Relaxed surfaces of CoSbTe (P21/c)

Miller indices refer to the conventional cell with roughly a = 6.5 Å, b = 6.2 Å, c = 6.5 Å, beta = 107.4°. A slab's termination, or an adsorbate's site, needn't be the most stable one. Unless it was free, the lattice is the bulk crystal's, which may come from another functional.

A (100) slab (8 Co, 8 Sb and 8 Te atoms), relaxed in RPBE:
24
Lattice="6.2965 0 0 0 6.5843 0 0 0 25.0862" pbc="T T F"
Te 4.026 2.312 7.233
Te 5.419 5.604 7.233
Co 3.221 0.041 8.002
Co 6.223 3.333 8.002
Sb 0.893 1.001 8.481
Sb 2.255 4.294 8.481
Sb 4.081 0.107 10.305
Sb 5.364 3.399 10.305
Co 0.01 1.124 10.993
Co 3.139 4.416 10.993
Te 2.298 2.058 11.633
Te 0.85 5.35 11.633
Te 5.447 1.234 13.453
Te 3.998 4.527 13.453
Co 3.158 2.168 14.093
Co 6.287 5.46 14.093
Sb 0.932 3.186 14.781
Sb 2.216 6.478 14.781
Sb 4.041 2.291 16.606
Sb 5.404 5.583 16.606
Co 0.073 3.252 17.084
Co 3.075 6.544 17.084
Te 0.877 0.98 17.854
Te 2.271 4.272 17.854

A (100) slab with CO2H added as an adsorbate (1 C, 8 Co, 1 H, 2 O, 8 Sb and 8 Te atoms), relaxed in RPBE with the first 12 atoms held:
28
Lattice="6.2965 0 0 0 6.5843 0 0 0 25.0862" pbc="T T F"
Te 4.026 2.312 5.983
Te 5.419 5.604 5.983
Co 3.221 0.041 6.752
Co 6.223 3.333 6.752
Sb 0.893 1.001 7.231
Sb 2.255 4.294 7.231
Sb 4.081 0.107 9.055
Sb 5.364 3.399 9.055
Co 0.01 1.124 9.743
Co 3.139 4.416 9.743
Te 2.298 2.058 10.383
Te 0.85 5.35 10.383
Te 5.459 1.269 12.206
Te 4.011 4.545 12.207
Co 3.158 2.194 12.822
Co 6.295 5.47 12.828
Sb 2.207 6.494 13.522
Sb 0.938 3.187 13.605
Sb 4.054 2.302 15.339
Sb 5.44 5.626 15.329
Co 3.108 6.549 15.792
Co 0.028 3.3 16.035
Te 0.949 0.939 16.622
Te 2.323 4.282 16.592
C 5.661 3.479 17.88
O 5.135 2.59 18.539
O 5.838 4.728 18.462
H 5.473 4.656 19.371

A (100) slab with CO2H added as an adsorbate (1 C, 8 Co, 1 H, 2 O, 8 Sb and 8 Te atoms), relaxed in RPBE with the first 12 atoms held:
28
Lattice="6.2965 0 0 0 6.5843 0 0 0 25.0862" pbc="T T F"
Te 4.026 2.312 5.983
Te 5.419 5.604 5.983
Co 3.221 0.041 6.752
Co 6.223 3.333 6.752
Sb 0.893 1.001 7.231
Sb 2.255 4.294 7.231
Sb 4.081 0.107 9.055
Sb 5.364 3.399 9.055
Co 0.01 1.124 9.743
Co 3.139 4.416 9.743
Te 2.298 2.058 10.383
Te 0.85 5.35 10.383
Te 5.447 1.265 12.211
Te 4.01 4.554 12.219
Co 3.147 2.194 12.822
Co 6.289 5.476 12.817
Sb 2.191 6.501 13.523
Sb 0.918 3.204 13.605
Sb 4.055 2.29 15.308
Sb 5.45 5.618 15.425
Co 3.114 6.548 15.781
Co 0.048 3.272 15.957
Te 0.976 0.938 16.628
Te 2.329 4.269 16.565
O 5.765 3.288 17.896
O 5.165 5.478 18.149
C 5.368 4.316 18.564
H 5.19 4.098 19.64

A (100) slab with CO2H added as an adsorbate (1 C, 8 Co, 1 H, 2 O, 8 Sb and 8 Te atoms), relaxed in RPBE with the first 12 atoms held:
28
Lattice="6.2965 0 0 0 6.5843 0 0 0 25.0862" pbc="T T F"
Te 4.026 2.312 5.983
Te 5.419 5.604 5.983
Co 3.221 0.041 6.752
Co 6.223 3.333 6.752
Sb 0.893 1.001 7.231
Sb 2.255 4.294 7.231
Sb 4.081 0.107 9.055
Sb 5.364 3.399 9.055
Co 0.01 1.124 9.743
Co 3.139 4.416 9.743
Te 2.298 2.058 10.383
Te 0.85 5.35 10.383
Te 5.43 1.259 12.204
Te 4.002 4.532 12.202
Co 0.015 5.473 12.802
Co 3.127 2.167 12.852
Sb 0.895 3.171 13.643
Sb 2.24 6.454 13.626
Sb 5.455 5.606 15.194
Sb 3.963 2.234 15.344
Co 6.211 3.293 15.961
Co 3.171 6.399 15.958
Te 0.888 0.876 16.687
Te 2.187 4.111 16.661
O 5.41 4.069 17.856
O 4.188 6.049 17.873
C 4.864 5.09 18.384
H 4.992 5.165 19.487
